Relaxed structures: R-3m RbSmO2(0001) on F-43m LiAlSi(100)

10 cells of RbSmO2(0001) on 6 of LiAlSi(100), with [1-100] along [001]; the film is strained by −0.8% and −4.5% in the plane and +1.2% along its normal. The learned potential PET-MAD placed the film on the substrate, for up to three pairs of terminations. DFT then relaxed up to 6 Å on each side of the interface, with the rest of the substrate held and the rest of the film rigid, and the same atoms of each slab alone.

The interface (48 Al, 48 Li, 60 O, 30 Rb, 48 Si and 30 Sm atoms), relaxed in r2SCAN+rVV10:
264
Lattice="4.1781 4.1781 0 -12.5344 12.5344 0 0 0 60.48" pbc="T T F"
Si -0.01 6.267 7.485
Si -4.188 10.445 7.485
Si -8.366 14.623 7.485
Li -1.831 2.086 8.761
Li 1.826 2.086 8.779
Li -6.009 6.265 8.761
Li -2.352 6.264 8.779
Li -10.187 10.443 8.761
Li -6.53 10.442 8.779
Al -0.001 4.77 9.323
Al -0.001 7.763 9.318
Al -4.179 8.948 9.323
Al -4.18 11.941 9.318
Al -8.357 13.126 9.323
Al -8.358 16.119 9.318
Si -2.091 4.177 10.605
Si 2.089 4.178 10.604
Si -6.27 8.355 10.605
Si -2.09 8.356 10.604
Si -10.448 12.534 10.605
Si -6.268 12.535 10.604
Al -2.088 6.265 12.049
Al 2.087 6.267 12.049
Al -6.266 10.443 12.049
Al -2.091 10.445 12.049
Al -10.445 14.621 12.049
Al -6.269 14.623 12.049
Li -0.001 0.028 12.112
Li -4.179 4.206 12.112
Li -0.001 4.151 12.113
Li -4.179 8.329 12.113
Li -8.357 8.384 12.112
Li -8.357 12.507 12.113
Si 0 2.089 13.555
Si -4.178 6.267 13.555
Si 0 6.267 13.555
Si -8.356 10.445 13.555
Si -4.178 10.445 13.555
Si -8.356 14.623 13.555
Al 0 0 15.032
Li -2.089 2.089 15.032
Li 2.089 2.089 15.032
Al -4.178 4.178 15.032
Al 0 4.178 15.032
Li -6.267 6.267 15.032
Li -2.089 6.267 15.032
Al -8.356 8.356 15.032
Al -4.178 8.356 15.032
Li -10.445 10.445 15.032
Li -6.267 10.445 15.032
Al -8.356 12.534 15.032
Si -2.089 4.178 16.509
Si 2.089 4.178 16.509
Si -6.267 8.356 16.509
Si -2.089 8.356 16.509
Si -10.445 12.534 16.509
Si -6.267 12.534 16.509
Li 0 0 17.987
Al -2.089 2.089 17.987
Al 2.089 2.089 17.987
Li -4.178 4.178 17.987
Li 0 4.178 17.987
Al -6.267 6.267 17.987
Al -2.089 6.267 17.987
Li -8.356 8.356 17.987
Li -4.178 8.356 17.987
Al -10.445 10.445 17.987
Al -6.267 10.445 17.987
Li -8.356 12.534 17.987
Si 0 2.089 19.464
Si -4.178 6.267 19.464
Si 0 6.267 19.464
Si -8.356 10.445 19.464
Si -4.178 10.445 19.464
Si -8.356 14.623 19.464
Al 0 0 20.941
Li -2.089 2.089 20.941
Li 2.089 2.089 20.941
Al -4.178 4.178 20.941
Al 0 4.178 20.941
Li -6.267 6.267 20.941
Li -2.089 6.267 20.941
Al -8.356 8.356 20.941
Al -4.178 8.356 20.941
Li -10.445 10.445 20.941
Li -6.267 10.445 20.941
Al -8.356 12.534 20.941
Si -2.089 4.178 22.418
Si 2.089 4.178 22.418
Si -6.267 8.356 22.418
Si -2.089 8.356 22.418
Si -10.445 12.534 22.418
Si -6.267 12.534 22.418
Li 0 0 23.896
Al -2.089 2.089 23.896
Al 2.089 2.089 23.896
Li -4.178 4.178 23.896
Li 0 4.178 23.896
Al -6.267 6.267 23.896
Al -2.089 6.267 23.896
Li -8.356 8.356 23.896
Li -4.178 8.356 23.896
Al -10.445 10.445 23.896
Al -6.267 10.445 23.896
Li -8.356 12.534 23.896
Si 0 2.089 25.373
Si -4.178 6.267 25.373
Si 0 6.267 25.373
Si -8.356 10.445 25.373
Si -4.178 10.445 25.373
Si -8.356 14.623 25.373
Li -2.068 6.266 26.82
Li 2.066 6.262 26.818
Li -6.246 10.443 26.823
Li -2.113 10.441 26.821
Li -10.424 14.62 26.822
Li -6.291 14.619 26.823
Al -0.002 0.001 26.869
Al -0.002 4.172 26.871
Al -4.182 8.352 26.871
Al -0.005 8.359 26.869
Al -8.359 12.53 26.873
Al -4.181 12.536 26.87
Si -2.098 4.175 28.342
Si 2.091 4.17 28.35
Si -6.274 8.352 28.347
Si -10.455 12.531 28.348
Si -2.092 8.35 28.351
Si -6.267 12.528 28.355
Al -1.55 2.083 29.624
Al 1.534 2.088 29.644
Al -5.726 6.258 29.633
Al -2.647 6.263 29.636
Al -9.904 10.439 29.637
Al -6.825 10.441 29.643
Li -0.021 4.414 30.105
Li -4.208 8.578 30.127
Li -8.381 12.763 30.113
Li 0.016 8.114 30.164
Li -4.158 12.301 30.171
Li -8.335 16.489 30.177
Si -0.027 2.121 31.451
Si -4.191 6.252 31.453
Si -8.373 10.452 31.463
Rb 2.312 3.627 33.865
Rb -0.327 5.999 33.86
Rb -2.659 8.664 33.865
Rb -5.312 11.06 33.861
Rb -7.74 13.597 33.87
O 1.74 5.563 35.751
O -0.757 8.063 35.754
O -3.266 10.582 35.752
O -5.777 13.078 35.753
O -8.271 15.592 35.754
O 1.027 2.339 35.889
O -1.485 4.836 35.903
O -3.982 7.35 35.885
O -6.498 9.856 35.899
O -8.997 12.361 35.894
Sm -0.426 0.882 36.874
Sm -2.939 3.381 36.868
Sm -5.439 5.896 36.879
Sm -7.951 8.399 36.868
Sm -10.454 10.908 36.876
Sm 0.403 4.215 37.072
Sm -2.107 6.725 37.071
Sm -4.609 9.231 37.062
Sm -7.119 11.738 37.078
Sm -9.624 14.246 37.061
O -1.034 2.775 38.173
O -3.546 5.288 38.173
O -6.046 7.793 38.17
O -8.557 10.299 38.176
O -11.062 12.81 38.169
O 2.38 3.685 38.251
O -0.131 6.191 38.256
O -2.637 8.701 38.251
O -5.14 11.204 38.254
O -7.651 13.716 38.255
Rb 0.938 2.245 40.28
Rb -1.569 4.751 40.28
Rb 1.773 5.587 40.28
Rb -4.076 7.258 40.28
Rb -0.734 8.094 40.28
Rb -6.583 9.765 40.28
Rb -3.241 10.601 40.28
Rb -9.09 12.272 40.28
Rb -5.747 13.108 40.28
Rb -8.254 15.614 40.28
O -0.454 0.854 42.366
O -2.961 3.36 42.366
O 0.381 4.196 42.366
O -5.468 5.867 42.366
O -2.125 6.703 42.366
O -7.975 8.374 42.366
O -4.632 9.21 42.366
O -10.482 10.881 42.366
O -7.139 11.717 42.366
O -9.646 14.223 42.366
Sm -1.013 2.802 43.571
Sm 2.33 3.637 43.571
Sm -3.52 5.309 43.571
Sm -0.177 6.144 43.571
Sm -6.027 7.815 43.571
Sm -2.684 8.651 43.571
Sm -8.533 10.322 43.571
Sm -5.191 11.158 43.571
Sm -11.04 12.829 43.571
Sm -7.698 13.665 43.571
O 0.936 2.243 44.776
O -1.571 4.75 44.776
O 1.771 5.586 44.776
O -4.078 7.257 44.776
O -0.736 8.092 44.776
O -6.585 9.764 44.776
O -3.242 10.599 44.776
O -9.092 12.271 44.776
O -5.749 13.106 44.776
O -8.256 15.613 44.776
Rb -0.455 0.852 46.861
Rb -2.962 3.359 46.861
Rb 0.381 4.194 46.861
Rb -5.469 5.865 46.861
Rb -2.126 6.701 46.861
Rb -7.976 8.372 46.861
Rb -4.633 9.208 46.861
Rb -10.483 10.879 46.861
Rb -7.14 11.715 46.861
Rb -9.647 14.222 46.861
O 2.285 3.593 48.911
O -0.222 6.1 48.911
O -2.729 8.607 48.911
O -5.236 11.113 48.911
O -7.743 13.62 48.911
O -1.007 2.808 48.96
O -3.514 5.315 48.96
O -6.021 7.821 48.96
O -8.528 10.328 48.96
O -11.035 12.835 48.96
Sm 1.755 5.57 50.036
Sm -0.752 8.077 50.036
Sm -3.259 10.584 50.036
Sm -5.766 13.091 50.036
Sm -8.272 15.598 50.036
Sm 0.903 2.211 50.161
Sm -1.604 4.718 50.161
Sm -4.111 7.224 50.161
Sm -6.618 9.731 50.161
Sm -9.125 12.238 50.161
O -0.525 0.782 51.157
O -3.032 3.289 51.157
O -5.539 5.796 51.157
O -8.046 8.303 51.157
O -10.553 10.81 51.157
O 0.396 4.209 51.265
O -2.111 6.716 51.265
O -4.618 9.223 51.265
O -7.125 11.73 51.265
O -9.632 14.236 51.265
Rb 2.376 3.677 53.101
Rb -0.131 6.184 53.101
Rb -2.637 8.691 53.101
Rb -5.144 11.198 53.101
Rb -7.651 13.705 53.101

The strained slab of R-3m RbSmO2(0001) alone (60 O, 30 Rb and 30 Sm atoms), relaxed in r2SCAN+rVV10:
120
Lattice="4.1781 4.1781 0 -12.5344 12.5344 0 0 0 33.6" pbc="T T F"
Rb 2.25 3.558 7.201
Rb -0.257 6.065 7.201
Rb -2.764 8.572 7.201
Rb -5.271 11.078 7.201
Rb -7.778 13.585 7.201
O 1.732 5.548 8.942
O -0.774 8.054 8.942
O -3.281 10.561 8.942
O -5.788 13.068 8.942
O -8.295 15.575 8.942
O 1.013 2.321 9.095
O -1.494 4.828 9.095
O -4.001 7.335 9.095
O -6.508 9.841 9.095
O -9.015 12.348 9.095
Sm -0.434 0.873 10.119
Sm -2.942 3.38 10.119
Sm -5.448 5.887 10.119
Sm -7.955 8.394 10.119
Sm -10.462 10.901 10.119
Sm 0.391 4.206 10.311
Sm -2.116 6.713 10.311
Sm -4.622 9.22 10.311
Sm -7.129 11.727 10.311
Sm -9.636 14.233 10.311
O -1.05 2.765 11.387
O -3.557 5.272 11.387
O -6.063 7.778 11.387
O -8.57 10.286 11.387
O -11.078 12.792 11.387
O 2.366 3.674 11.47
O -0.141 6.181 11.47
O -2.648 8.688 11.47
O -5.155 11.194 11.47
O -7.661 13.701 11.47
Rb 0.924 2.231 13.511
Rb -1.583 4.738 13.511
Rb 1.76 5.574 13.511
Rb -4.09 7.245 13.511
Rb -0.747 8.081 13.511
Rb -6.597 9.752 13.511
Rb -3.254 10.587 13.511
Rb -9.104 12.259 13.511
Rb -5.761 13.094 13.511
Rb -8.268 15.601 13.511
O -0.468 0.84 15.597
O -2.975 3.347 15.597
O 0.368 4.183 15.597
O -5.481 5.854 15.597
O -2.139 6.689 15.597
O -7.988 8.361 15.597
O -4.646 9.196 15.597
O -10.495 10.868 15.597
O -7.153 11.703 15.597
O -9.66 14.21 15.597
Sm -1.026 2.788 16.802
Sm 2.316 3.624 16.802
Sm -3.533 5.295 16.802
Sm -0.191 6.131 16.802
Sm -6.04 7.802 16.802
Sm -2.698 8.638 16.802
Sm -8.547 10.309 16.802
Sm -5.205 11.145 16.802
Sm -11.054 12.816 16.802
Sm -7.712 13.651 16.802
O 0.922 2.23 18.007
O -1.585 4.737 18.007
O 1.758 5.572 18.007
O -4.092 7.243 18.007
O -0.749 8.079 18.007
O -6.599 9.75 18.007
O -3.256 10.586 18.007
O -9.105 12.257 18.007
O -5.763 13.093 18.007
O -8.27 15.6 18.007
Rb -0.469 0.838 20.092
Rb -2.976 3.345 20.092
Rb 0.367 4.181 20.092
Rb -5.483 5.852 20.092
Rb -2.14 6.688 20.092
Rb -7.989 8.359 20.092
Rb -4.647 9.195 20.092
Rb -10.496 10.866 20.092
Rb -7.154 11.701 20.092
Rb -9.661 14.208 20.092
O 2.271 3.579 22.142
O -0.236 6.086 22.142
O -2.742 8.593 22.142
O -5.249 11.1 22.142
O -7.756 13.607 22.142
O -1.021 2.794 22.192
O -3.528 5.301 22.192
O -6.035 7.808 22.192
O -8.541 10.315 22.192
O -11.048 12.822 22.192
Sm 1.741 5.557 23.267
Sm -0.765 8.064 23.267
Sm -3.272 10.57 23.267
Sm -5.779 13.077 23.267
Sm -8.286 15.584 23.267
Sm 0.889 2.197 23.393
Sm -1.618 4.704 23.393
Sm -4.125 7.211 23.393
Sm -6.631 9.718 23.393
Sm -9.138 12.225 23.393
O -0.539 0.769 24.388
O -3.046 3.276 24.388
O -5.553 5.783 24.388
O -8.06 8.29 24.388
O -10.567 10.796 24.388
O 0.382 4.196 24.497
O -2.125 6.702 24.497
O -4.632 9.209 24.497
O -7.139 11.716 24.497
O -9.646 14.223 24.497
Rb 2.363 3.664 26.332
Rb -0.144 6.171 26.332
Rb -2.651 8.678 26.332
Rb -5.158 11.185 26.332
Rb -7.665 13.691 26.332
